Relaxed point defects in TaSi4N7 (F-43m)

Each is one defect in a periodic cell, named by the atoms that it adds and removes. Nearby atoms may have rearranged, and its site needn't be the most stable one. Unless it was free, the lattice is the bulk crystal's, which may come from another functional.

One interstitial N atom (N43Si24Ta6, charge +2, atomic moments summing to 0.7 μB), loosely relaxed in r2SCAN:
73
Lattice="8.1596 4.0798 -4.0798 4.0798 -8.1596 -4.0798 -4.0798 -4.0798 -8.1596" pbc="T T T"
Si 5.049 -3.101 -13.217
N 6.141 -8.196 -12.276
N 4.108 -6.116 -12.278
N 2.006 -8.165 -12.236
N 8.144 -6.175 -12.232
N 6.067 -4.09 -12.249
N 4.071 -2.094 -12.228
Ta 4.07 -8.179 -12.073
Si 0.972 -9.146 -11.258
Si 7.166 -7.214 -11.281
Si 5.074 -5.085 -11.272
Si 3.123 -3.133 -11.251
N 2.031 -10.196 -10.19
N -0.002 -8.16 -10.248
N 6.122 -6.148 -10.203
N -0.016 -4.095 -10.163
N 4.116 -4.115 -10.224
N 2.041 -2.069 -10.208
N 4.069 -8.16 -10.109
N 8.115 -4.054 -10.139
N 4.083 -0.01 -10.15
Si 7.269 -5.158 -9.2
Si 0.938 -3.097 -9.161
Si 3.11 -1.008 -9.159
Si 3.058 -9.142 -9.104
Si 5.075 -7.174 -9.101
Si -0.991 -5.069 -9.139
Si 9.139 -3.101 -9.143
Si 5.052 0.975 -9.134
Ta -0.027 -8.167 -8.196
N 8.252 -6.157 -8.25
N -0.024 -6.082 -8.151
N -1.998 -4.079 -8.158
N 1.942 -4.089 -8.156
N -0.017 -2.083 -8.165
N 8.171 -2.051 -8.193
N 4.115 -2.037 -8.189
N 2.064 -8.153 -8.139
N 4.075 -6.166 -8.143
Ta -4.043 -4.077 -8.149
Ta 3.9 -4.105 -8.148
N 10.136 -4.044 -8.117
N 6.072 0.003 -8.15
N 6.283 -4.301 -7.916
Si 9.2 -5.152 -7.272
Si 3.086 -7.184 -7.161
Si 0.929 -5.082 -7.151
Si -0.993 -3.099 -7.172
Si 7.211 -2.956 -7.223
Si 5.052 -0.988 -7.19
N 6.655 -5.047 -6.655
N 7.914 -4.296 -6.285
N -0.013 -4.067 -6.156
N 4.043 -0.049 -6.184
N 4.064 -8.161 -6.148
N 2.026 -6.122 -6.115
N 4.062 -4.088 -6.086
N 6.124 -2.042 -6.129
N 8.149 -0.004 -6.072
Si 3.082 -5.066 -5.05
Si 5.063 -3.128 -5.073
Si 7.185 -0.99 -5.054
N 4.072 -6.072 -4.076
N 2.071 -4.08 -4.078
Ta -0.005 -3.992 -4.068
N 4.081 -2.122 -4.089
N -0.006 -1.967 -4.064
Ta 4.093 -0.09 -4.09
N 2.002 -0.001 -4.062
N 6.181 -0.051 -4.045
Si 3.085 -3.11 -3.097
Si 0.981 -0.964 -3.075
N 2.03 -2.043 -2.036

One interstitial N atom (N43Si24Ta6, charge -2, atomic moments summing to 0.7 μB), relaxed in r2SCAN:
73
Lattice="8.1596 4.0798 -4.0798 4.0798 -8.1596 -4.0798 -4.0798 -4.0798 -8.1596" pbc="T T T"
Si 5.037 -3.102 -13.201
N 6.161 -8.152 -12.272
N 8.162 -6.151 -12.264
N 4.064 -6.064 -12.256
Ta 0.008 -12.213 -12.229
N 1.995 -8.148 -12.236
Ta 4.071 -8.125 -12.155
N 6.054 -4.067 -12.238
Ta 8.127 -4.072 -12.169
N 4.052 -2.067 -12.242
Si 0.966 -9.111 -11.253
Si 7.155 -7.152 -11.292
Si 5.047 -5.062 -11.263
Si 3.06 -3.097 -11.271
N 6.099 -6.107 -10.319
N 4.068 -4.064 -10.258
N 2.027 -10.184 -10.206
N -0.02 -8.155 -10.235
N 2.066 -2.014 -10.169
N 4.078 -8.119 -10.121
N -0.005 -4.07 -10.128
N 8.124 -4.093 -10.127
N 4.09 -0.007 -10.148
Si 3.067 -9.104 -9.139
Si -0.995 -5.045 -9.142
Si 0.973 -3.079 -9.135
Si 9.107 -3.082 -9.146
Si 3.116 -0.992 -9.118
Si 5.063 0.984 -9.136
Si 5.223 -7.187 -9.018
Si 7.186 -5.221 -9.02
N 8.653 -5.971 -8.333
N 2.057 -8.125 -8.158
N 4.047 -6.158 -8.168
N -1.995 -4.055 -8.153
N 1.985 -4.059 -8.154
Ta 4.109 -4.107 -8.178
N 6.153 -4.05 -8.173
N 8.121 -2.081 -8.163
N 6.044 -0.022 -8.158
N -0.027 -6.058 -8.145
N 10.211 -3.907 -8.117
N 0.001 -2.066 -8.146
N 4.07 -1.996 -8.132
Ta 8.128 -0.011 -8.141
N 6.633 -6.627 -8.007
Si 3.09 -7.165 -7.187
Si 0.97 -5.037 -7.188
Si -0.977 -3.077 -7.176
Si 7.16 -3.106 -7.173
Si 5.028 -0.972 -7.156
Si 9.25 -4.953 -7.143
N 4.079 -8.161 -6.183
N -0.011 -4.068 -6.161
N 8.154 -4.08 -6.173
N 4.052 0.037 -6.181
N 2.022 -6.1 -6.123
N 4.069 -4.065 -6.061
N 6.099 -2.032 -6.111
N 8.135 -0.001 -6.058
Si 3.085 -5.036 -5.055
Si 5.036 -3.073 -5.036
Si 7.131 -0.969 -5.038
N 1.895 -0.497 -4.269
N 4.091 -6.044 -4.091
N 2.057 -4.071 -4.065
N 4.082 -2.077 -4.052
N 6.143 -0.011 -4.059
Ta 3.94 0.136 -4.07
N -0.189 -2.048 -4.031
Si 3.096 -3.079 -3.096
Si 0.881 -1.098 -3.087
N 2.003 -2.061 -2.006

One interstitial Ta atom (N42Si24Ta7, charge +5), loosely relaxed in r2SCAN:
73
Lattice="8.1596 4.0798 -4.0798 4.0798 -8.1596 -4.0798 -4.0798 -4.0798 -8.1596" pbc="T T T"
Si 5.088 -3.102 -13.251
N 2.023 -8.373 -12.346
N 6.159 -8.184 -12.29
N 4.064 -6.085 -12.277
N 6.094 -4.071 -12.269
N 4.077 -2.08 -12.276
N 8.153 -6.152 -12.248
Ta 4.182 -8.052 -12.139
Ta 3.951 -0.11 -12.122
Si 7.177 -7.167 -11.299
Si 5.081 -5.047 -11.312
Si 3.064 -3.113 -11.303
Si 0.998 -9.142 -11.15
N 6.107 -6.124 -10.259
N 4.07 -4.084 -10.314
N 4.054 -8.189 -10.157
N 0.044 -8.127 -10.236
N 8.157 -4.037 -10.171
N -0.245 -3.839 -10.178
N 2.02 -2.045 -10.231
N 2.053 -10.198 -10.125
N 4.109 -0.008 -10.141
Si 5.059 -7.163 -9.183
Si 7.179 -5.061 -9.216
Si 0.941 -3.069 -9.162
Si 3.103 -1.024 -9.159
Si 3.105 -9.15 -9.06
Si -1.003 -5.03 -9.15
Si 9.114 -3.064 -9.144
Si 5.08 0.985 -9.09
N 8.163 -6.096 -8.26
Ta 4.073 -4.08 -8.311
N -0.206 -2.065 -8.257
N 4.072 -6.145 -8.222
N -0.018 -6.011 -8.184
N 6.139 -4.126 -8.215
N 1.96 -4.018 -8.183
N -2.022 -3.888 -8.241
N 4.078 -2.028 -8.176
N 2.117 -8.162 -8.075
Ta 0.014 -8.135 -8.13
N 10.119 -4.054 -8.127
N 8.155 -2.11 -8.099
N 6.092 -0.015 -8.145
Ta 8.163 -0.006 -8.1
Si 3.126 -7.125 -7.178
Si 9.084 -5.116 -7.212
Si 0.982 -5.03 -7.184
Si 7.128 -3.142 -7.209
Si 5.07 -1.019 -7.211
Si -0.981 -3.099 -7.07
N 7.902 -4.346 -6.165
N 4.047 -0.038 -6.229
N 4.344 -7.886 -6.132
N 2.051 -6.102 -6.115
N 4.311 -4.331 -6.089
N 0.014 -4.07 -6.14
N 6.114 -2.075 -6.135
N 8.165 -0.003 -6.069
Ta 6.106 -6.138 -5.514
Si 3.124 -5.085 -5.06
Si 5.092 -3.14 -5.083
Si 7.159 -0.985 -5.1
N 4.277 -6.1 -4.154
Ta 4.09 -0.019 -4.243
N 2.141 -4.112 -4.087
N 4.135 -2.121 -4.11
N 2.01 0.042 -4.124
N 6.141 -0.014 -4.109
N 0.022 -1.97 -3.994
Si 3.13 -3.098 -3.109
Si 1.039 -0.937 -3.1
N 2.063 -2.019 -2.05

One interstitial Ta atom (N42Si24Ta7, charge +4, atomic moments summing to 0.7 μB), loosely relaxed in r2SCAN:
73
Lattice="8.1596 4.0798 -4.0798 4.0798 -8.1596 -4.0798 -4.0798 -4.0798 -8.1596" pbc="T T T"
Si 5.085 -3.101 -13.249
N 2.013 -8.329 -12.322
N 6.16 -8.175 -12.292
N 8.157 -6.153 -12.25
N 4.069 -6.082 -12.281
N 6.092 -4.068 -12.266
N 4.072 -2.082 -12.277
Ta 4.177 -8.06 -12.152
Ta 3.955 -0.104 -12.135
Si 7.181 -7.168 -11.3
Si 5.078 -5.047 -11.311
Si 3.06 -3.116 -11.305
Si 0.992 -9.137 -11.154
N 6.109 -6.124 -10.261
N 4.065 -4.084 -10.316
N 4.05 -8.191 -10.165
N 0.034 -8.124 -10.231
N 8.166 -4.04 -10.173
N -0.209 -3.878 -10.176
N 2.019 -2.047 -10.233
N 2.05 -10.2 -10.128
N 4.104 -0.007 -10.146
Si 5.06 -7.171 -9.188
Si 7.177 -5.056 -9.215
Si 0.955 -3.085 -9.162
Si 3.1 -1.02 -9.161
Si 3.1 -9.151 -9.068
Si -0.992 -5.04 -9.149
Si 9.122 -3.067 -9.145
Si 5.079 0.981 -9.096
N 8.17 -6.093 -8.275
Ta 4.09 -4.089 -8.299
N 4.064 -6.15 -8.244
N -0.01 -6.022 -8.177
N 6.142 -4.086 -8.249
N 1.972 -4.032 -8.181
N -2.011 -3.928 -8.217
N -0.161 -2.077 -8.236
N 4.072 -2.025 -8.18
N 6.091 -0.02 -8.154
N 2.116 -8.158 -8.084
Ta 0.019 -8.133 -8.132
N 10.121 -4.063 -8.131
N 8.167 -2.106 -8.103
Ta 8.164 -0.005 -8.106
Si 3.135 -7.126 -7.182
Si 9.079 -5.116 -7.212
Si 0.989 -5.034 -7.185
Si 7.133 -3.139 -7.214
Si 5.065 -1.019 -7.215
Si -0.973 -3.103 -7.071
N 7.926 -4.318 -6.171
N 4.054 -0.034 -6.231
N 4.324 -7.912 -6.14
N 2.056 -6.102 -6.116
N 4.274 -4.289 -6.09
N 0.024 -4.076 -6.137
N 6.113 -2.07 -6.14
N 8.165 -0.003 -6.069
Ta 6.107 -6.138 -5.376
Si 3.116 -5.07 -5.062
Si 5.081 -3.128 -5.084
Si 7.157 -0.984 -5.1
N 2.006 0 -4.161
Ta 4.071 -0.009 -4.23
N 4.232 -6.089 -4.132
N 2.131 -4.099 -4.083
N 4.129 -2.112 -4.105
N 6.14 -0.016 -4.113
N 0.007 -1.975 -3.997
Si 3.127 -3.093 -3.108
Si 1.033 -0.94 -3.106
N 2.059 -2.019 -2.049

One interstitial Si atom (N42Si25Ta6, charge +2), loosely relaxed in r2SCAN:
73
Lattice="8.1596 4.0798 -4.0798 4.0798 -8.1596 -4.0798 -4.0798 -4.0798 -8.1596" pbc="T T T"
Si 5.057 -3.099 -13.221
N 2.005 -8.175 -12.259
N 4.078 -6.081 -12.251
N 6.16 -8.168 -12.248
N 8.158 -6.169 -12.244
N 6.075 -4.085 -12.248
N 4.08 -2.088 -12.241
Ta 4.106 -8.138 -12.114
Si 0.979 -9.151 -11.267
Si 7.181 -7.178 -11.27
Si 5.066 -5.059 -11.271
Si 3.11 -3.096 -11.263
N 0.008 -8.163 -10.255
N 2.036 -10.201 -10.201
N 6.117 -6.125 -10.207
N -0.008 -4.079 -10.166
N 4.089 -4.086 -10.242
N 2.043 -2.046 -10.199
N 4.08 -0.005 -10.158
N 4.07 -8.162 -10.123
N 8.153 -4.083 -10.15
Si 7.183 -5.057 -9.19
Si 3.076 -9.153 -9.118
Si 5.063 -7.172 -9.125
Si -0.983 -5.071 -9.143
Si 0.963 -3.097 -9.148
Si 9.137 -3.105 -9.141
Si 3.11 -0.982 -9.148
Si 5.057 0.975 -9.146
Ta -0.005 -8.169 -8.198
N 2.076 -8.16 -8.154
N 4.077 -6.16 -8.154
N -0.006 -6.082 -8.164
Ta -4.04 -4.08 -8.164
N -1.988 -4.082 -8.162
N 1.959 -4.089 -8.156
Ta 3.949 -4.065 -8.179
N 10.149 -4.084 -8.162
N -0.009 -2.078 -8.167
N 8.153 -2.095 -8.162
N 4.088 -2.004 -8.159
N 6.075 0.004 -8.16
N 8.038 -6.066 -8.037
N 6.177 -4.209 -8.036
Si 3.09 -7.185 -7.173
Si 0.949 -5.083 -7.161
Si 9.191 -5.056 -7.191
Si -0.983 -3.101 -7.173
Si 7.182 -3.053 -7.189
Si 5.064 -0.975 -7.187
Si 6.603 -5.638 -6.594
N 4.074 -8.164 -6.165
N 8.035 -4.21 -6.181
N -0.006 -4.08 -6.162
N 4.079 0.006 -6.165
N 2.032 -6.127 -6.117
N 4.079 -4.094 -6.085
N 6.115 -2.039 -6.121
N 8.157 -0.001 -6.076
Si 3.089 -5.071 -5.058
Si 5.062 -3.119 -5.071
Si 7.18 -0.976 -5.068
N 4.073 -6.081 -4.081
N 2.075 -4.09 -4.085
Ta -0.005 -4.046 -4.076
N 4.071 -2.119 -4.082
N 0.007 -1.988 -4.08
Ta 4.104 -0.131 -4.106
N 2.004 0.011 -4.073
N 6.161 0.003 -4.078
Si 3.078 -3.128 -3.093
Si 0.982 -0.978 -3.093
N 2.039 -2.046 -2.043

One interstitial Si atom (N42Si25Ta6, charge +1, atomic moments summing to 0.7 μB), loosely relaxed in r2SCAN:
73
Lattice="8.1596 4.0798 -4.0798 4.0798 -8.1596 -4.0798 -4.0798 -4.0798 -8.1596" pbc="T T T"
Si 5.056 -3.1 -13.222
N 1.998 -8.167 -12.254
N 6.168 -8.167 -12.257
N 4.081 -6.069 -12.26
N 8.155 -6.166 -12.249
N 6.076 -4.082 -12.248
N 4.085 -2.084 -12.24
Ta 4.107 -8.148 -12.125
Si 0.985 -9.148 -11.268
Si 7.179 -7.179 -11.274
Si 5.056 -5.06 -11.273
Si 3.116 -3.096 -11.261
N 0.003 -8.171 -10.253
N 2.04 -10.202 -10.2
N 6.114 -6.123 -10.208
N -0.008 -4.077 -10.158
N 4.096 -4.077 -10.248
N 2.05 -2.044 -10.2
N 4.084 -0.004 -10.16
N 4.066 -8.161 -10.116
N 8.15 -4.085 -10.147
Si 7.179 -5.06 -9.188
Si 3.08 -9.149 -9.117
Si 5.057 -7.173 -9.128
Si -0.978 -5.068 -9.144
Si 0.962 -3.095 -9.15
Si 9.134 -3.107 -9.138
Si 3.115 -0.983 -9.148
Si 5.056 0.977 -9.145
Ta -0.01 -8.168 -8.202
N -0.008 -6.085 -8.159
Ta -4.041 -4.08 -8.165
N -1.987 -4.088 -8.157
N 1.954 -4.088 -8.157
Ta 3.947 -4.07 -8.177
N 10.149 -4.084 -8.16
N -0.008 -2.086 -8.167
N 8.15 -2.098 -8.159
N 4.096 -1.997 -8.168
N 6.076 0.003 -8.162
N 2.075 -8.165 -8.147
N 4.075 -6.163 -8.148
N 8.037 -6.06 -8.035
N 6.177 -4.209 -8.036
Si 3.093 -7.188 -7.173
Si 0.95 -5.08 -7.165
Si 9.188 -5.059 -7.186
Si -0.978 -3.102 -7.176
Si 7.179 -3.056 -7.185
Si 5.057 -0.973 -7.185
Si 6.62 -5.65 -6.591
N 4.074 -8.169 -6.162
N 8.036 -4.211 -6.185
N -0.008 -4.086 -6.159
N 4.079 0.014 -6.178
N 2.03 -6.129 -6.117
N 4.077 -4.098 -6.082
N 6.114 -2.037 -6.122
N 8.155 0.004 -6.078
Si 3.093 -5.072 -5.058
Si 5.057 -3.117 -5.073
Si 7.18 -0.972 -5.064
N 4.074 -6.082 -4.075
N 2.076 -4.099 -4.08
Ta -0.01 -4.042 -4.075
N 4.065 -2.131 -4.083
N 0.002 -1.992 -4.074
Ta 4.109 -0.12 -4.102
N 1.996 0.009 -4.079
N 6.169 0.012 -4.077
Si 3.079 -3.127 -3.095
Si 0.985 -0.976 -3.098
N 2.04 -2.044 -2.042

One interstitial Si atom (N42Si25Ta6, charge +3, atomic moments summing to 0.6 μB), loosely relaxed in r2SCAN:
73
Lattice="8.1596 4.0798 -4.0798 4.0798 -8.1596 -4.0798 -4.0798 -4.0798 -8.1596" pbc="T T T"
Ta 8.138 -8.146 -16.299
Si 5.05 -3.102 -13.228
N 1.992 -8.166 -12.251
N 6.149 -8.147 -12.256
N 8.155 -6.159 -12.261
N 6.077 -4.072 -12.256
N 4.081 -2.074 -12.254
Ta 4.077 -8.133 -12.227
N 4.07 -6.063 -12.238
Si 0.974 -9.148 -11.272
Si 7.149 -7.145 -11.308
Si 5.055 -5.036 -11.279
Si 3.127 -3.064 -11.252
N -0.001 -8.162 -10.261
N 4.08 -4.067 -10.253
N 2.041 -10.19 -10.208
N 6.108 -6.106 -10.212
N 8.162 -4.112 -10.158
N -0.191 -3.898 -10.199
N 2.027 -2.027 -10.209
N 4.069 0.011 -10.163
N 4.116 -8.167 -10.144
Si 5.015 -7.124 -9.172
Si 7.124 -5.007 -9.18
Si 9.127 -3.105 -9.163
Si 5.063 0.99 -9.158
Si 3.1 -9.136 -9.145
Si -1.037 -5.082 -9.107
Si 0.987 -3.048 -9.118
Si 3.09 -0.959 -9.148
Ta 0 -8.18 -8.203
N 2.081 -8.158 -8.174
N 0.007 -6.059 -8.214
N 4.07 -6.146 -8.152
N -2.013 -4.057 -8.163
N 1.963 -4.098 -8.227
Ta 4.049 -4.055 -8.181
N 6.142 -4.065 -8.156
N 10.122 -4.124 -8.196
N -0.022 -2.066 -8.164
N 8.158 -2.085 -8.18
N 4.059 -1.983 -8.172
N 6.08 0.017 -8.179
N 7.968 -6.097 -7.995
Si 3.075 -7.176 -7.188
Si 0.967 -5.063 -7.203
Si -0.988 -3.091 -7.172
Si 7.176 -3.079 -7.198
Si 5.082 -0.989 -7.242
Si 9.147 -5.015 -7.149
Si 6.759 -6.773 -6.79
N 4.073 -8.137 -6.167
N 0.003 -4.078 -6.186
N 8.138 -4.062 -6.165
N 4.068 0.012 -6.214
N 2.021 -6.12 -6.138
N 4.056 -4.084 -6.096
N 6.109 -2.031 -6.133
N 8.156 0.012 -6.096
Si 3.082 -5.069 -5.076
Si 5.072 -3.147 -5.102
Si 7.217 -0.991 -5.1
Ta 4.27 -0.2 -4.296
N 4.068 -6.077 -4.095
Ta 0.012 -4.093 -4.116
N 2.077 -4.086 -4.094
N 4.066 -2.119 -4.097
N 0.047 -1.974 -4.119
N 6.188 0.013 -4.086
N 2.02 0.181 -3.919
Si 3.069 -3.133 -3.092
Si 0.931 -1.001 -3.067
N 2.031 -2.036 -2.051

N in place of one Ta atom (N43Si24Ta5, charge +2), loosely relaxed in r2SCAN:
72
Lattice="8.1596 4.0798 -4.0798 4.0798 -8.1596 -4.0798 -4.0798 -4.0798 -8.1596" pbc="T T T"
Si 5.048 -3.153 -13.207
N 4.086 -2.178 -12.262
N 1.984 -8.193 -12.245
N 6.141 -8.174 -12.226
Ta 4.108 -8.147 -12.238
N 8.167 -6.161 -12.176
N 4.048 -6.084 -12.209
N 6.082 -4.145 -12.243
Ta 8.119 -4.119 -12.201
Si 3.101 -3.087 -11.265
Si 1.056 -9.171 -11.233
Si 7.152 -7.198 -11.236
Si 5.038 -5.082 -11.233
N -0.02 -8.288 -10.274
N 6.095 -6.141 -10.178
N -0.027 -4.069 -10.152
N 4.062 -4.094 -10.226
N 8.092 -4.071 -10.163
N 2.029 -2.049 -10.194
N 2.049 -10.195 -10.143
N 4.059 -8.177 -10.122
N 4.083 0.022 -10.062
Si -1.007 -5.08 -9.222
Si 3.098 -0.976 -9.153
Si 3.111 -9.127 -9.07
Si 5.041 -7.195 -9.118
Si 7.152 -5.084 -9.117
Si 0.972 -3.095 -9.146
Si 9.085 -3.111 -9.132
Si 5.048 0.965 -9.089
N -2.176 -3.847 -8.394
N 8.155 -6.097 -8.155
N 1.964 -4.089 -8.154
Ta 4.064 -4.053 -8.188
N 10.065 -4.064 -8.177
N -0.027 -2.089 -8.171
N 8.093 -2.079 -8.171
N 4.079 -6.174 -8.132
N -0.12 -6.042 -8.149
N 6.148 -4.104 -8.137
N 4.061 -2.015 -8.147
N 6.081 0 -8.098
Ta 8.12 -0.039 -8.121
N 2.113 -8.179 -8.031
Si 3.074 -7.1 -7.15
Si 9.147 -5.055 -7.185
Si 0.914 -5.041 -7.2
Si 7.153 -3.124 -7.157
Si -1.007 -3.019 -7.16
Si 5.037 -1.008 -7.159
N -0.12 -4.093 -6.198
N 4.049 -0.03 -6.157
N 1.98 -6.11 -6.131
N 4.08 -4.113 -6.068
N 8.154 -4.086 -6.143
N 6.096 -2.063 -6.1
N 8.167 -0.067 -6.08
N 4.312 -7.926 -5.983
Si 3.074 -5.092 -5.14
Si 5.041 -3.125 -5.048
Si 7.153 -1.005 -5.041
N 4.883 -7.356 -4.886
N 4.31 -6.261 -4.313
N 2.114 -4.211 -4.061
N 4.062 -2.119 -4.064
Ta 4.107 -0.004 -4.095
N 6.142 -0.014 -4.065
N -0.02 -1.968 -3.952
N 1.984 0.004 -4.049
Si 3.111 -3.169 -3.115
Si 1.056 -1.007 -3.069
N 2.049 -2.098 -2.046

N in place of one Ta atom (N43Si24Ta5, charge -2), loosely relaxed in r2SCAN:
72
Lattice="8.1596 4.0798 -4.0798 4.0798 -8.1596 -4.0798 -4.0798 -4.0798 -8.1596" pbc="T T T"
Si 5.022 -2.956 -13.22
N 3.728 -1.972 -12.263
Ta 4.083 -8.184 -12.175
N 2.016 -8.137 -12.205
N 8.155 -6.13 -12.226
N 4.137 -6.04 -12.248
N 6.018 -3.886 -12.185
N 6.135 -8.181 -12.132
Si 0.939 -9.181 -11.284
Si 7.195 -7.155 -11.253
Si 5.066 -4.981 -11.272
Si 2.955 -3.164 -11.173
N 4.08 -4.004 -10.259
N 2.02 -10.207 -10.191
N -0.016 -8.146 -10.229
N 6.129 -6.064 -10.21
N 0.026 -4.094 -10.163
N 4.052 -8.137 -10.135
N 8.265 -4.107 -10.092
N 1.979 -2.09 -10.114
N 4.019 -0.026 -10.022
Si 3.069 -9.156 -9.152
Si 5.058 -7.142 -9.162
Si 5.009 0.946 -9.164
Si -0.993 -5.041 -9.122
Si 7.199 -5.034 -9.133
Si 0.936 -3.128 -9.068
Si 9.28 -3.138 -9.126
Si 3.098 -0.962 -9.07
Ta 0.032 -8.135 -8.21
N 2.052 -8.128 -8.229
N 0.044 -6.092 -8.183
N 4.07 -6.098 -8.244
N 10.259 -4.409 -8.164
N 6.194 -4.03 -8.167
N 6.108 -0.001 -8.162
N 8.092 -6.107 -8.126
N -1.931 -4.144 -8.147
N 1.986 -4.083 -8.112
Ta 4.086 -4.04 -8.101
N -0.017 -2.082 -8.103
N 8.34 -2.149 -8.091
N 4.063 -2.001 -8.075
Si 3.125 -7.16 -7.259
Si 0.967 -5.089 -7.159
Si -1.056 -3.16 -7.191
Si 7.244 -3.093 -7.18
Si 5.092 -0.958 -7.178
Si 9.063 -5.199 -7.088
N 4.101 -8.143 -6.424
N 8.199 -4.093 -6.161
N 4.136 0.044 -6.168
N 2.073 -6.129 -6.136
N -0.006 -4.111 -6.145
N 4.103 -4.058 -6.082
N 6.168 -2.032 -6.116
N 8.131 0.109 -6.023
Si 7.214 -0.961 -5.054
Si 3.139 -5.074 -5.04
Si 5.091 -3.108 -5.046
N 7.415 3.345 -4.361
N 0.025 -2.026 -4.169
N 2.031 -0.013 -4.197
N 4.047 -6 -4.067
Ta 0.021 -4.052 -4.131
N 2.072 -4.045 -4.12
N 4.077 -2.111 -4.079
N 6.144 -0.062 -4.061
Ta 4.049 -0.048 -4.075
Si 0.986 -0.963 -3.191
Si 3.076 -3.121 -3.101
N 2.033 -2.014 -2.078

N in place of one Ta atom (N43Si24Ta5, charge -4), loosely relaxed in r2SCAN:
72
Lattice="8.1596 4.0798 -4.0798 4.0798 -8.1596 -4.0798 -4.0798 -4.0798 -8.1596" pbc="T T T"
Si 4.967 -2.948 -13.232
N 3.805 -2.003 -12.303
Ta 4.059 -8.193 -12.196
N 6.122 -8.172 -12.159
N 2.004 -8.129 -12.21
N 4.115 -6.053 -12.249
N 8.157 -6.12 -12.208
N 5.998 -3.923 -12.225
Si 0.937 -9.168 -11.271
Si 7.192 -7.169 -11.272
Si 5.055 -4.999 -11.28
Si 3.03 -3.101 -11.227
N 4.063 -4.043 -10.251
N 2.026 -10.202 -10.186
N -0.016 -8.143 -10.231
N 6.117 -6.081 -10.215
N 0.028 -4.094 -10.166
N 4.042 -8.151 -10.136
N 8.19 -4.09 -10.139
N 1.998 -2.073 -10.14
N 4.03 0.002 -10.011
Si 3.072 -9.157 -9.123
Si 5.049 -7.172 -9.149
Si -0.997 -5.04 -9.124
Si 7.189 -5.046 -9.145
Si 9.276 -3.189 -9.13
Si 0.95 -3.118 -9.096
Si 3.105 -0.949 -9.081
Si 5.019 0.955 -9.134
Ta -0.003 -8.124 -8.183
N 2.049 -8.14 -8.194
N 0.041 -6.085 -8.187
N 4.077 -6.117 -8.212
N 10.224 -4.321 -8.173
N -1.919 -4.12 -8.156
N 6.181 -4.05 -8.172
N 6.116 0 -8.157
N 8.099 -6.091 -8.126
N 1.982 -4.09 -8.132
Ta 4.074 -4.063 -8.138
N 8.295 -2.169 -8.121
N -0.003 -2.086 -8.114
N 4.056 -2.015 -8.099
Si 3.136 -7.193 -7.229
Si 0.969 -5.09 -7.159
Si -1.035 -3.159 -7.183
Si 7.223 -3.107 -7.185
Si 5.071 -0.958 -7.203
Si 9.12 -5.123 -7.13
N 4.107 -8.158 -6.36
N 4.119 0.034 -6.174
N 2.067 -6.133 -6.134
N 0.009 -4.105 -6.149
N 4.09 -4.062 -6.095
N 8.15 -4.112 -6.149
N 6.148 -2.041 -6.126
N 8.153 0.032 -6.068
Si 5.065 -3.108 -5.054
Si 7.205 -0.971 -5.066
Si 3.139 -5.078 -5.045
N 2.034 -0.023 -4.187
N 4.065 -5.991 -4.073
Ta 0.036 -4.089 -4.105
N 2.08 -4.048 -4.12
N 4.072 -2.105 -4.081
N 0.012 -2.035 -4.13
N 6.16 -0.054 -4.064
Ta 4.08 -0.016 -4.066
N 7.575 3.501 -4.112
Si 0.975 -0.96 -3.174
Si 3.08 -3.114 -3.096
N 2.038 -2.018 -2.075

N in place of one Ta atom (N43Si24Ta5, charge -6), loosely relaxed in r2SCAN:
72
Lattice="8.1596 4.0798 -4.0798 4.0798 -8.1596 -4.0798 -4.0798 -4.0798 -8.1596" pbc="T T T"
Si 5.062 -3.14 -13.217
N 6.089 -4.173 -12.255
Ta 4.128 -8.185 -12.207
N 6.177 -8.173 -12.184
N 2.049 -8.112 -12.223
N 4.102 -6.086 -12.241
N 8.199 -6.146 -12.165
N 4.12 -2.27 -12.227
Si 0.973 -9.121 -11.262
Si 3.169 -3.149 -11.264
Si 7.196 -7.172 -11.229
Si 5.073 -5.095 -11.229
N 2.061 -10.159 -10.181
N 4.111 -8.172 -10.176
N -0.008 -8.098 -10.246
N 6.129 -6.148 -10.156
N 0.077 -4.103 -10.164
N 4.094 -4.137 -10.199
N 8.099 -4.051 -10.163
N 2.084 -2.044 -10.203
N 4.067 0.057 -10.05
Si 9.137 -3.063 -9.227
Si 7.185 -5.079 -9.139
Si -1.011 -5.029 -9.137
Si 0.992 -3.075 -9.149
Si 3.155 -0.933 -9.146
Si 5.052 0.995 -9.143
Si 3.165 -9.071 -9.032
Si 4.937 -7.314 -8.92
N 11.651 -4.148 -8.672
N 10.219 -4.081 -8.355
Ta -0.039 -8.128 -8.197
N 1.975 -8.143 -8.217
N 0.011 -6.059 -8.169
N 8.218 -6.065 -8.178
N -1.905 -4.013 -8.238
N 1.993 -4.04 -8.151
N 0.035 -2.055 -8.165
N 8.167 -2.122 -8.184
N 4.039 -6.065 -8.132
Ta 4.09 -4.062 -8.127
N 6.194 -4.112 -8.117
N 4.089 -1.987 -8.141
N 6.097 0.007 -8.142
Si 3.15 -7.294 -7.283
Si 9.274 -5.053 -7.252
Si 0.973 -5.038 -7.19
Si -1.027 -3.091 -7.22
Si 7.235 -3.126 -7.18
Si 5.079 -0.974 -7.191
N 2.018 -6.073 -6.151
N 8.28 -4.084 -6.226
N 0.002 -4.042 -6.187
N 4.098 -0.021 -6.156
N 4.076 -4.024 -6.083
N 6.153 -2.056 -6.122
N 8.203 -0.067 -6.109
N 3.751 -8.255 -5.978
Si 3.118 -5.044 -5.052
Si 7.223 -0.976 -5.057
Si 5.075 -3.109 -5.041
N 4.086 -5.911 -4.08
Ta 0.014 -4.071 -4.119
N 2.066 -4.023 -4.124
N -0.024 -2.079 -4.05
N 4.083 -2.096 -4.079
N 6.183 -0.054 -4.059
Ta 4.111 -0.016 -4.039
N 2.058 0.002 -3.939
Si 3.06 -3.073 -3.105
Si 0.77 -0.856 -3.075
N 2.032 -2.047 -2.027
